Relaxed point defects in NSr2FKCl (P3m1)

Each is one defect in a periodic cell, named by the atoms that it adds and removes. Nearby atoms may have rearranged, and its site needn't be the most stable one. Unless it was free, the lattice is the bulk crystal's, which may come from another functional.

Sr in place of one N atom (Cl9F9K9N8Sr19, charge -2, atomic moments summing to 1.1 μB), loosely relaxed in r2SCAN:
54
Lattice="-11.6024 0 0 -5.8012 -10.048 0 -5.8012 3.3493 10.0787" pbc="T T T"
N -7.741 -6.63 0.001
N -3.932 -0.039 0.006
Sr -10.88 -0.111 0.417
Sr -13.591 -7.782 1.304
Sr -7.659 -4.595 1.295
Sr -3.844 -4.469 1.255
Sr -11.639 -4.381 1.291
Sr -5.679 -1.128 1.325
Sr -9.606 -7.85 1.361
Sr -5.736 -7.474 1.442
Sr -2.102 -1.311 1.432
Sr -8.842 -1.723 1.455
F -11.68 -8.964 2.947
F -13.686 -5.555 2.938
F -9.626 -5.497 2.933
F -15.335 -8.301 3.008
F -5.829 -5.497 2.981
F -3.93 -2.244 2.962
F -7.376 -2.452 3.144
F -8.149 -8.701 3.237
F -11.999 -2.937 3.209
K -11.647 -6.628 4.353
K -11.683 0.015 4.382
K -7.932 0.091 4.414
K -7.779 -6.579 4.502
K -9.779 -3.264 4.484
K -4.014 -0.008 4.513
K -15.506 -6.502 4.638
K -5.634 -3.414 4.567
K -13.802 -3.467 4.659
Cl -9.678 -7.786 6.422
Cl -17.432 -7.772 6.545
Cl -13.546 -7.779 6.496
Cl -11.661 -4.458 6.505
Cl -7.656 -4.358 6.471
Cl -5.89 -1.169 6.486
Cl -13.607 -1.138 6.536
Cl -9.717 -1.081 6.618
Cl -15.526 -4.481 6.78
Sr -21.069 -5.416 8.408
Sr -17.397 0.926 8.522
Sr -11.592 -2.283 8.649
Sr -13.546 1.112 8.56
Sr -13.521 -5.575 8.732
Sr -15.477 -2.256 8.74
Sr -19.31 -2.234 8.678
Sr -9.626 1.137 8.661
Sr -17.414 -5.571 8.783
N -15.447 -0.015 9.927
N -19.454 -6.69 10.044
N -17.386 -3.365 10.048
N -9.638 -3.275 9.977
N -7.814 -0.064 9.986
N -11.678 0.051 10.035

Sr in place of one K atom (Cl9F9K8N9Sr19, charge +1), loosely relaxed in r2SCAN:
54
Lattice="-11.6024 0 0 -5.8012 -10.048 0 -5.8012 3.3493 10.0787" pbc="T T T"
N -13.528 -3.355 0.003
N -9.667 -3.352 0.003
N -11.603 -0.003 0.001
Sr -13.492 -7.799 1.293
Sr -9.709 -7.793 1.291
Sr -5.795 -7.806 1.314
Sr -11.596 -4.517 1.29
Sr -7.73 -4.472 1.33
Sr -3.873 -4.464 1.327
Sr -9.655 -1.116 1.315
Sr -5.794 -1.12 1.334
Sr -1.945 -1.124 1.316
F -11.597 -8.891 2.971
F -13.502 -5.603 2.966
F -9.696 -5.6 2.973
F -5.796 -5.581 2.992
F -7.732 -2.233 2.989
F -3.865 -2.233 2.994
F -11.601 -1.965 3.23
F -13.299 0.983 3.233
F -9.899 0.98 3.236
K -15.439 -6.657 4.475
K -11.601 -6.698 4.526
K -7.759 -6.658 4.474
K -13.558 -3.398 4.477
K -9.642 -3.396 4.476
K -5.801 -3.35 4.492
K -7.681 0 4.474
K -3.914 0.001 4.476
Sr -11.6 -0.004 4.614
Cl -17.4 -7.844 6.498
Cl -13.511 -1.107 6.498
Cl -9.689 -1.107 6.497
Cl -13.553 -7.828 6.557
Cl -9.645 -7.827 6.555
Cl -15.47 -4.468 6.565
Cl -7.732 -4.469 6.566
Cl -11.599 -4.444 6.558
Cl -5.798 -1.12 6.564
Sr -21.27 -5.586 8.725
Sr -17.401 -5.587 8.701
Sr -13.534 -5.584 8.719
Sr -19.338 -2.228 8.7
Sr -15.465 -2.23 8.706
Sr -11.6 -2.238 8.733
Sr -17.4 1.114 8.72
Sr -13.544 1.117 8.726
Sr -9.659 1.114 8.732
N -17.404 -3.351 10.042
N -11.605 0.004 10.045
N -15.47 -6.695 10.074
N -13.537 -3.353 10.076
N -21.26 -3.349 10.076
N -13.526 3.349 10.074

One K vacancy (Cl24F24K23N24Sr48, charge -1), relaxed in r2SCAN:
143
Lattice="5.8012 -10.048 10.0787 -11.6024 0 10.0787 -7.735 -13.3973 0" pbc="T T T"
N -3.866 -6.697 -0.001
Sr -5.801 -7.831 1.346
Sr -3.853 -4.457 1.347
Sr -7.734 -11.2 1.373
Sr -1.9 -1.099 1.372
F -9.787 -12.211 2.835
F -5.673 -12.211 2.845
F -0.006 -2.372 2.844
F -7.73 -8.948 3.005
F -3.892 -8.93 3.013
F -5.804 -5.577 3.015
F -1.949 -5.561 3.012
F -3.855 -2.225 3.002
K -5.879 -16.626 4.531
K -11.461 -13.392 4.52
K -4.002 -13.392 4.537
K -9.601 -10.175 4.523
K -5.854 -10.163 4.525
K -1.967 -10.057 4.499
K -7.731 -6.723 4.502
K -3.868 -6.699 4.508
K -0.01 -6.663 4.498
K -5.781 -3.336 4.501
K -1.868 -3.244 4.524
Cl -3.892 -17.843 6.567
Cl -1.953 -14.5 6.573
Cl -11.607 -11.166 6.593
Cl -3.853 -11.157 6.603
Cl -0.008 -11.167 6.569
Cl -9.66 -7.843 6.562
Cl -5.795 -7.833 6.565
Cl -1.933 -7.818 6.572
Cl 1.926 -7.811 6.566
Cl -7.724 -4.469 6.558
Cl -3.856 -4.456 6.564
Cl -0.007 -4.475 6.597
Cl -5.775 -1.104 6.557
Cl -9.657 -14.51 6.652
Cl -5.815 -14.503 6.662
Cl -7.728 -11.18 6.654
Sr -5.804 -18.976 8.733
Sr -1.938 -18.987 8.735
Sr -11.598 -15.615 8.734
Sr -7.737 -15.618 8.734
Sr -3.877 -15.626 8.738
Sr -0.004 -15.629 8.739
Sr -13.539 -12.285 8.729
Sr -9.655 -12.29 8.73
Sr -5.808 -12.287 8.736
Sr -1.931 -12.281 8.744
Sr 1.942 -12.271 8.736
Sr -11.598 -8.933 8.725
Sr -7.731 -8.945 8.73
Sr -3.87 -8.93 8.738
Sr -0.001 -8.93 8.729
Sr 3.866 -8.931 8.726
Sr -9.666 -5.58 8.721
Sr -5.809 -5.58 8.729
Sr -1.94 -5.576 8.732
Sr -7.741 -2.225 8.729
N -3.867 -20.091 10.06
N -5.801 -16.751 10.099
N -9.677 -16.749 10.098
N -1.93 -16.746 10.088
N -15.469 -13.402 10.059
N -11.609 -13.39 10.097
N -7.735 -13.397 10.119
N -3.862 -13.396 10.1
N 0.001 -13.399 10.087
N -13.523 -10.041 10.072
N -9.67 -10.044 10.096
N -5.798 -10.04 10.101
N -1.934 -10.043 10.088
N 1.927 -10.049 10.061
N -11.599 -6.71 10.069
N -7.739 -6.694 10.081
N -3.875 -6.695 10.085
N -0.018 -6.691 10.074
N -5.805 -3.353 10.082
N -9.665 -3.349 10.053
Sr -5.792 -21.215 11.416
Sr -11.613 -17.854 11.427
Sr -7.738 -17.862 11.422
Sr -3.862 -17.881 11.426
Sr -13.556 -14.508 11.423
Sr -9.677 -14.514 11.431
Sr -5.799 -14.518 11.433
Sr -1.929 -14.519 11.431
Sr -15.479 -11.171 11.414
Sr -11.603 -11.162 11.424
Sr -7.737 -11.163 11.431
Sr -3.866 -11.165 11.429
Sr 0.019 -11.158 11.425
Sr -13.533 -7.815 11.413
Sr -9.671 -7.813 11.42
Sr -5.808 -7.808 11.425
Sr -1.934 -7.809 11.421
Sr -11.603 -4.451 11.412
Sr -7.753 -4.449 11.42
Sr -17.438 -14.493 11.453
F -9.658 -18.994 13.1
F -5.768 -19.003 13.097
F -15.484 -15.622 13.087
F -11.608 -15.638 13.101
F -7.731 -15.644 13.104
F -3.861 -15.631 13.098
F -13.573 -12.301 13.101
F -9.679 -12.28 13.106
F -5.799 -12.278 13.103
F -1.929 -12.277 13.096
F 0.032 -8.95 13.092
F -11.618 -8.919 13.099
F -7.739 -8.918 13.102
F -3.856 -8.925 13.097
F -5.798 -5.577 13.097
F -9.67 -5.541 13.094
K -11.597 -20.094 14.589
K -7.7 -20.118 14.581
K -9.667 -16.757 14.586
K -5.781 -16.777 14.582
K -13.56 -16.734 14.589
K -11.632 -13.399 14.587
K -7.736 -13.408 14.584
K -3.858 -13.399 14.58
K -9.682 -10.042 14.586
K -5.795 -10.043 14.582
K -1.903 -10.045 14.58
K -7.75 -6.672 14.586
Cl -9.663 -21.208 16.643
Cl -11.612 -17.852 16.646
Cl -7.736 -17.866 16.642
Cl -9.68 -14.512 16.643
Cl -5.799 -14.523 16.635
Cl -7.737 -11.168 16.634
Cl -3.859 -11.162 16.634
Cl -5.808 -7.81 16.638
Sr -11.605 -22.327 18.803
Sr -9.668 -18.979 18.807
Sr -7.734 -15.63 18.804
Sr -5.802 -12.276 18.801
N -11.603 -20.089 20.136
N -7.74 -13.4 20.133
N -5.801 -10.047 20.134
